Relaxed structures from a DFT study of the reaction Cl* + H* → HCl(g) (recombinative desorption) at neighbouring atoms of two dimers in one row (Si-Cl and Si-H) on otherwise clean Si(001)-2×1, with one Ga atom as the first atom's partner in its dimer

They can include metastable forms and reference structures, such as a clean host or a free molecule. Learned potentials proposed many of the starting structures, and made any amorphous part.

A slab (ClGaH33Si111, net moment 1 μB), relaxed in r2SCAN+rVV10 with the first 64 atoms held:
146
Lattice="15.3748 0 0 0 15.3748 0 0 0 22.5" pbc="T T F"
H 1.922 0.789 6
H 5.766 0.789 6
H 9.609 0.789 6
H 13.453 0.789 6
H 1.922 3.055 6
H 5.766 3.055 6
H 9.609 3.055 6
H 13.453 3.055 6
H 1.922 4.633 6
H 5.766 4.633 6
H 9.609 4.633 6
H 13.453 4.633 6
H 1.922 6.899 6
H 5.766 6.899 6
H 9.609 6.899 6
H 13.453 6.899 6
H 1.922 8.476 6
H 5.766 8.476 6
H 9.609 8.476 6
H 13.453 8.476 6
H 1.922 10.742 6
H 5.766 10.742 6
H 9.609 10.742 6
H 13.453 10.742 6
H 1.922 12.32 6
H 5.766 12.32 6
H 9.609 12.32 6
H 13.453 12.32 6
H 1.922 14.586 6
H 5.766 14.586 6
H 9.609 14.586 6
H 13.453 14.586 6
Si 1.922 1.922 6.968
Si 5.766 1.922 6.968
Si 9.609 1.922 6.968
Si 13.453 1.922 6.968
Si 1.922 5.766 6.968
Si 5.766 5.766 6.968
Si 9.609 5.766 6.968
Si 13.453 5.766 6.968
Si 1.922 9.609 6.968
Si 5.766 9.609 6.968
Si 9.609 9.609 6.968
Si 13.453 9.609 6.968
Si 1.922 13.453 6.968
Si 5.766 13.453 6.968
Si 9.609 13.453 6.968
Si 13.453 13.453 6.968
Si 0 1.922 8.327
Si 3.844 1.922 8.327
Si 7.687 1.922 8.327
Si 11.531 1.922 8.327
Si 0 5.766 8.327
Si 3.844 5.766 8.327
Si 7.687 5.766 8.327
Si 11.531 5.766 8.327
Si 0 9.609 8.327
Si 3.844 9.609 8.327
Si 7.687 9.609 8.327
Si 11.531 9.609 8.327
Si 0 13.453 8.327
Si 3.844 13.453 8.327
Si 7.687 13.453 8.327
Si 11.531 13.453 8.327
Si 3.863 0 9.685
Si 11.544 0.001 9.687
Si 15.315 0.002 9.677
Si 3.9 3.839 9.673
Si 7.674 3.845 9.689
Si 11.585 3.847 9.691
Si 15.358 3.84 9.681
Si 3.863 7.687 9.682
Si 7.643 7.689 9.693
Si 11.553 7.688 9.687
Si 15.312 7.686 9.682
Si 3.901 11.535 9.673
Si 7.669 11.529 9.687
Si 11.58 11.527 9.689
Si 15.363 11.535 9.677
Si 7.626 15.373 9.684
Si 1.892 0 10.939
Si 1.951 3.841 10.938
Si 1.894 7.686 10.937
Si 1.952 11.533 10.937
Si 9.633 3.862 10.971
Si 9.601 7.695 10.966
Si 9.627 11.513 10.967
Si 9.579 15.369 10.952
Si 13.43 0.009 11.13
Si 5.782 3.828 11.122
Si 13.485 3.838 11.134
Si 5.742 7.688 11.133
Si 13.429 7.68 11.145
Si 5.779 11.543 11.126
Si 13.486 11.538 11.121
Si 5.738 15.372 11.143
Si 1.921 1.921 12.266
Si 9.602 1.922 12.279
Si 1.924 5.764 12.262
Si 9.652 5.787 12.312
Si 1.925 9.609 12.26
Si 9.615 9.6 12.317
Si 9.572 13.444 12.274
Si 1.924 13.454 12.265
Si 5.761 1.921 12.549
Si 5.736 5.745 12.514
Si 13.461 5.744 12.547
Si 5.741 9.623 12.521
Si 13.482 9.627 12.522
Si 13.476 13.461 12.524
Si 13.454 1.919 12.551
Si 5.769 13.454 12.552
Si 0.107 1.814 13.804
Si 7.781 1.804 13.816
Si 3.735 2.028 13.802
Si 11.424 2.009 13.808
Si 11.472 5.617 13.837
Si 3.733 5.652 13.799
Si 7.748 5.791 13.762
Si 0.111 5.867 13.794
Si 0.115 9.502 13.792
Si 7.751 9.615 13.772
Si 3.734 9.722 13.795
Si 11.49 9.689 13.789
Si 3.74 13.347 13.798
Si 11.444 13.443 13.757
Si 7.797 13.512 13.803
Si 0.112 13.564 13.802
Si 2.853 -0.001 14.536
Si 10.487 0.024 14.537
Si 0.998 3.842 14.534
Si 8.71 3.809 14.542
Si 2.86 7.688 14.529
Si 0.994 11.532 14.531
Ga 10.721 7.663 14.736
Si 10.743 11.566 14.939
Si 8.295 7.698 15.014
Si 8.347 11.547 14.988
Si 0.634 7.685 15.249
Si 0.629 0.001 15.264
Si 3.22 3.841 15.264
Si 10.923 3.806 15.263
Si 3.216 11.534 15.258
Si 8.272 15.35 15.251
H 7.848 11.532 16.392
Cl 7.455 7.683 16.915

A slab (ClGaH33Si111, net moment 1 μB), relaxed in r2SCAN+rVV10 with the first 64 atoms held:
146
Lattice="15.3748 0 0 0 15.3748 0 0 0 22.5" pbc="T T F"
H 1.922 0.789 6
H 5.766 0.789 6
H 9.609 0.789 6
H 13.453 0.789 6
H 1.922 3.055 6
H 5.766 3.055 6
H 9.609 3.055 6
H 13.453 3.055 6
H 1.922 4.633 6
H 5.766 4.633 6
H 9.609 4.633 6
H 13.453 4.633 6
H 1.922 6.899 6
H 5.766 6.899 6
H 9.609 6.899 6
H 13.453 6.899 6
H 1.922 8.476 6
H 5.766 8.476 6
H 9.609 8.476 6
H 13.453 8.476 6
H 1.922 10.742 6
H 5.766 10.742 6
H 9.609 10.742 6
H 13.453 10.742 6
H 1.922 12.32 6
H 5.766 12.32 6
H 9.609 12.32 6
H 13.453 12.32 6
H 1.922 14.586 6
H 5.766 14.586 6
H 9.609 14.586 6
H 13.453 14.586 6
Si 1.922 1.922 6.968
Si 5.766 1.922 6.968
Si 9.609 1.922 6.968
Si 13.453 1.922 6.968
Si 1.922 5.766 6.968
Si 5.766 5.766 6.968
Si 9.609 5.766 6.968
Si 13.453 5.766 6.968
Si 1.922 9.609 6.968
Si 5.766 9.609 6.968
Si 9.609 9.609 6.968
Si 13.453 9.609 6.968
Si 1.922 13.453 6.968
Si 5.766 13.453 6.968
Si 9.609 13.453 6.968
Si 13.453 13.453 6.968
Si 0 1.922 8.327
Si 3.844 1.922 8.327
Si 7.687 1.922 8.327
Si 11.531 1.922 8.327
Si 0 5.766 8.327
Si 3.844 5.766 8.327
Si 7.687 5.766 8.327
Si 11.531 5.766 8.327
Si 0 9.609 8.327
Si 3.844 9.609 8.327
Si 7.687 9.609 8.327
Si 11.531 9.609 8.327
Si 0 13.453 8.327
Si 3.844 13.453 8.327
Si 7.687 13.453 8.327
Si 11.531 13.453 8.327
Si 3.902 0.003 9.677
Si 7.671 0.002 9.685
Si 11.587 -0.001 9.688
Si 15.354 0 9.686
Si 3.861 3.841 9.681
Si 7.632 3.847 9.69
Si 11.539 3.844 9.691
Si 15.32 3.838 9.671
Si 3.902 7.686 9.676
Si 7.668 7.687 9.688
Si 11.578 7.689 9.691
Si 15.352 7.687 9.686
Si 3.862 11.534 9.679
Si 7.644 11.527 9.691
Si 11.553 11.528 9.686
Si 15.322 11.536 9.672
Si 1.95 0 10.939
Si 1.893 3.84 10.936
Si 1.95 7.686 10.937
Si 1.896 11.533 10.937
Si 9.579 3.862 10.975
Si 9.626 7.692 10.966
Si 9.6 11.509 10.969
Si 9.632 15.372 10.956
Si 5.786 0.011 11.129
Si 5.735 3.84 11.135
Si 13.438 3.824 11.116
Si 5.781 7.682 11.131
Si 13.471 7.687 11.141
Si 5.739 11.538 11.126
Si 13.444 11.547 11.122
Si 13.478 15.373 11.145
Si 1.919 1.921 12.265
Si 9.604 1.922 12.292
Si 1.924 5.763 12.262
Si 9.581 5.79 12.314
Si 1.926 9.61 12.26
Si 9.618 9.595 12.32
Si 9.641 13.441 12.273
Si 1.921 13.453 12.266
Si 13.488 5.734 12.51
Si 5.754 5.755 12.538
Si 5.742 9.617 12.519
Si 13.484 9.632 12.519
Si 5.748 13.466 12.525
Si 5.763 1.923 12.551
Si 13.453 1.921 12.552
Si 13.451 13.454 12.554
Si 3.734 1.817 13.801
Si 11.434 1.792 13.825
Si 0.107 2.027 13.804
Si 7.778 2.042 13.829
Si 0.114 5.646 13.795
Si 7.759 5.7 13.809
Si 11.494 5.705 13.778
Si 3.736 5.872 13.796
Si 3.736 9.503 13.794
Si 7.75 9.618 13.772
Si 0.116 9.725 13.792
Si 11.497 9.681 13.792
Si 0.107 13.344 13.801
Si 7.783 13.429 13.752
Si 11.422 13.538 13.803
Si 3.736 13.567 13.801
Si 8.715 0.04 14.546
Si 2.849 3.846 14.536
Si 10.477 3.775 14.521
Si 0.985 7.686 14.52
Si 2.858 11.534 14.531
Si 0.991 15.373 14.538
Ga 10.626 7.691 14.739
Si 10.803 11.585 14.918
Si 8.21 7.672 15
Si 8.416 11.528 14.995
Si 3.206 7.688 15.249
Si 3.215 0.004 15.262
Si 0.626 3.84 15.266
Si 8.268 3.871 15.265
Si 0.635 11.532 15.261
Si 10.931 15.355 15.252
H 7.878 11.561 16.383
Cl 7.418 7.714 16.918

A slab (GaH32Si111, net moment 1 μB), relaxed in r2SCAN+rVV10 with the first 64 atoms held:
144
Lattice="15.3748 0 0 0 15.3748 0 0 0 22.5" pbc="T T F"
H 1.922 0.789 6
H 5.766 0.789 6
H 9.609 0.789 6
H 13.453 0.789 6
H 1.922 3.055 6
H 5.766 3.055 6
H 9.609 3.055 6
H 13.453 3.055 6
H 1.922 4.633 6
H 5.766 4.633 6
H 9.609 4.633 6
H 13.453 4.633 6
H 1.922 6.899 6
H 5.766 6.899 6
H 9.609 6.899 6
H 13.453 6.899 6
H 1.922 8.476 6
H 5.766 8.476 6
H 9.609 8.476 6
H 13.453 8.476 6
H 1.922 10.742 6
H 5.766 10.742 6
H 9.609 10.742 6
H 13.453 10.742 6
H 1.922 12.32 6
H 5.766 12.32 6
H 9.609 12.32 6
H 13.453 12.32 6
H 1.922 14.586 6
H 5.766 14.586 6
H 9.609 14.586 6
H 13.453 14.586 6
Si 1.922 1.922 6.968
Si 5.766 1.922 6.968
Si 9.609 1.922 6.968
Si 13.453 1.922 6.968
Si 1.922 5.766 6.968
Si 5.766 5.766 6.968
Si 9.609 5.766 6.968
Si 13.453 5.766 6.968
Si 1.922 9.609 6.968
Si 5.766 9.609 6.968
Si 9.609 9.609 6.968
Si 13.453 9.609 6.968
Si 1.922 13.453 6.968
Si 5.766 13.453 6.968
Si 9.609 13.453 6.968
Si 13.453 13.453 6.968
Si 0 1.922 8.327
Si 3.844 1.922 8.327
Si 7.687 1.922 8.327
Si 11.531 1.922 8.327
Si 0 5.766 8.327
Si 3.844 5.766 8.327
Si 7.687 5.766 8.327
Si 11.531 5.766 8.327
Si 0 9.609 8.327
Si 3.844 9.609 8.327
Si 7.687 9.609 8.327
Si 11.531 9.609 8.327
Si 0 13.453 8.327
Si 3.844 13.453 8.327
Si 7.687 13.453 8.327
Si 11.531 13.453 8.327
Si 3.907 0 9.68
Si 7.673 0 9.685
Si 11.598 0 9.68
Si 15.359 0 9.687
Si 3.861 3.841 9.68
Si 7.634 3.846 9.69
Si 11.543 3.844 9.689
Si 15.319 3.838 9.672
Si 3.905 7.687 9.679
Si 7.668 7.687 9.69
Si 11.578 7.687 9.69
Si 15.353 7.687 9.686
Si 3.861 11.534 9.68
Si 7.634 11.529 9.69
Si 11.543 11.531 9.689
Si 15.318 11.537 9.672
Si 1.955 0.001 10.94
Si 9.646 0 10.938
Si 1.893 3.841 10.935
Si 1.95 7.688 10.937
Si 1.893 11.534 10.935
Si 9.583 3.857 10.972
Si 9.627 7.688 10.967
Si 9.583 11.517 10.971
Si 5.792 0 11.137
Si 13.482 0 11.144
Si 5.734 3.839 11.132
Si 13.436 3.825 11.12
Si 5.785 7.687 11.14
Si 13.469 7.688 11.14
Si 5.734 11.536 11.132
Si 13.436 11.55 11.12
Si 1.921 1.923 12.266
Si 9.61 1.916 12.277
Si 1.922 5.763 12.26
Si 9.58 5.781 12.318
Si 1.922 9.612 12.26
Si 9.58 9.594 12.318
Si 1.921 13.453 12.266
Si 9.61 13.459 12.276
Si 5.76 1.919 12.543
Si 13.483 5.739 12.514
Si 5.753 5.753 12.536
Si 5.753 9.621 12.535
Si 13.482 9.636 12.514
Si 5.76 13.456 12.544
Si 13.451 1.92 12.554
Si 13.451 13.455 12.555
Si 3.736 1.816 13.802
Si 11.428 1.781 13.821
Si 0.107 2.028 13.803
Si 7.782 2.015 13.802
Si 0.112 5.647 13.794
Si 7.75 5.699 13.814
Si 11.491 5.714 13.79
Si 3.733 5.87 13.792
Si 3.734 9.506 13.792
Si 0.112 9.726 13.794
Si 7.75 9.675 13.815
Si 11.491 9.661 13.791
Si 0.107 13.345 13.803
Si 7.783 13.358 13.802
Si 3.736 13.56 13.802
Si 11.427 13.594 13.821
Si 0.994 -0.001 14.535
Si 8.674 -0.001 14.547
Si 2.85 3.844 14.535
Si 10.482 3.77 14.512
Si 0.981 7.687 14.521
Si 2.85 11.532 14.535
Si 10.481 11.605 14.513
Ga 10.543 7.687 14.714
Si 8.168 7.687 14.986
Si 8.271 3.846 15.234
Si 3.204 7.688 15.243
Si 8.27 11.528 15.236
Si 3.217 0 15.26
Si 10.9 0 15.295
Si 0.626 3.841 15.265
Si 0.626 11.532 15.265

A slab (GaH32Si111, net moment 1 μB), relaxed in r2SCAN+rVV10 with the first 64 atoms held:
144
Lattice="15.3748 0 0 0 15.3748 0 0 0 22.5" pbc="T T F"
H 1.922 0.789 6
H 5.766 0.789 6
H 9.609 0.789 6
H 13.453 0.789 6
H 1.922 3.055 6
H 5.766 3.055 6
H 9.609 3.055 6
H 13.453 3.055 6
H 1.922 4.633 6
H 5.766 4.633 6
H 9.609 4.633 6
H 13.453 4.633 6
H 1.922 6.899 6
H 5.766 6.899 6
H 9.609 6.899 6
H 13.453 6.899 6
H 1.922 8.476 6
H 5.766 8.476 6
H 9.609 8.476 6
H 13.453 8.476 6
H 1.922 10.742 6
H 5.766 10.742 6
H 9.609 10.742 6
H 13.453 10.742 6
H 1.922 12.32 6
H 5.766 12.32 6
H 9.609 12.32 6
H 13.453 12.32 6
H 1.922 14.586 6
H 5.766 14.586 6
H 9.609 14.586 6
H 13.453 14.586 6
Si 1.922 1.922 6.968
Si 5.766 1.922 6.968
Si 9.609 1.922 6.968
Si 13.453 1.922 6.968
Si 1.922 5.766 6.968
Si 5.766 5.766 6.968
Si 9.609 5.766 6.968
Si 13.453 5.766 6.968
Si 1.922 9.609 6.968
Si 5.766 9.609 6.968
Si 9.609 9.609 6.968
Si 13.453 9.609 6.968
Si 1.922 13.453 6.968
Si 5.766 13.453 6.968
Si 9.609 13.453 6.968
Si 13.453 13.453 6.968
Si 0 1.922 8.327
Si 3.844 1.922 8.327
Si 7.687 1.922 8.327
Si 11.531 1.922 8.327
Si 0 5.766 8.327
Si 3.844 5.766 8.327
Si 7.687 5.766 8.327
Si 11.531 5.766 8.327
Si 0 9.609 8.327
Si 3.844 9.609 8.327
Si 7.687 9.609 8.327
Si 11.531 9.609 8.327
Si 0 13.453 8.327
Si 3.844 13.453 8.327
Si 7.687 13.453 8.327
Si 11.531 13.453 8.327
Si 3.859 0 9.685
Si 7.62 0 9.679
Si 11.548 0 9.685
Si 15.311 0 9.681
Si 3.904 3.841 9.675
Si 7.676 3.845 9.688
Si 11.59 3.846 9.687
Si 15.361 3.84 9.678
Si 3.86 7.687 9.683
Si 7.639 7.687 9.692
Si 11.546 7.687 9.692
Si 15.304 7.687 9.687
Si 3.903 11.534 9.675
Si 7.676 11.53 9.688
Si 11.589 11.529 9.687
Si 15.361 11.535 9.678
Si 1.889 0 10.941
Si 9.574 0 10.934
Si 1.953 3.842 10.936
Si 1.889 7.687 10.937
Si 1.953 11.534 10.936
Si 9.637 3.858 10.962
Si 9.588 7.687 10.973
Si 9.636 11.517 10.962
Si 5.736 0 11.14
Si 13.427 0 11.139
Si 5.787 3.833 11.125
Si 13.49 3.836 11.128
Si 5.74 7.687 11.134
Si 5.787 11.542 11.125
Si 13.49 11.538 11.129
Si 13.419 7.687 11.156
Si 1.923 1.923 12.266
Si 9.606 1.918 12.265
Si 1.923 5.764 12.262
Si 9.651 5.773 12.317
Si 1.923 9.611 12.261
Si 9.652 9.602 12.316
Si 1.923 13.452 12.267
Si 9.607 13.457 12.266
Si 5.764 1.922 12.547
Si 13.456 1.92 12.546
Si 13.459 5.739 12.543
Si 5.742 5.751 12.524
Si 5.741 9.624 12.524
Si 13.46 9.635 12.543
Si 5.764 13.453 12.547
Si 13.457 13.455 12.546
Si 0.108 1.814 13.803
Si 7.79 1.809 13.801
Si 3.738 2.03 13.801
Si 11.425 2.005 13.794
Si 11.474 5.602 13.832
Si 3.732 5.651 13.798
Si 7.749 5.812 13.787
Si 0.109 5.865 13.791
Si 0.109 9.508 13.791
Si 7.749 9.563 13.786
Si 3.732 9.724 13.798
Si 11.474 9.772 13.831
Si 3.738 13.345 13.802
Si 11.426 13.37 13.796
Si 0.108 13.559 13.804
Si 7.789 13.567 13.802
Si 2.859 0 14.537
Si 10.527 0 14.521
Si 0.998 3.841 14.534
Si 8.708 3.819 14.536
Si 2.855 7.687 14.524
Si 0.997 11.532 14.536
Si 8.708 11.557 14.535
Ga 10.799 7.687 14.704
Si 8.381 7.688 15.032
Si 0.631 7.686 15.242
Si 0.635 -0.001 15.258
Si 8.305 0.001 15.268
Si 3.222 3.841 15.266
Si 10.923 3.795 15.266
Si 3.221 11.533 15.266
Si 10.923 11.579 15.266
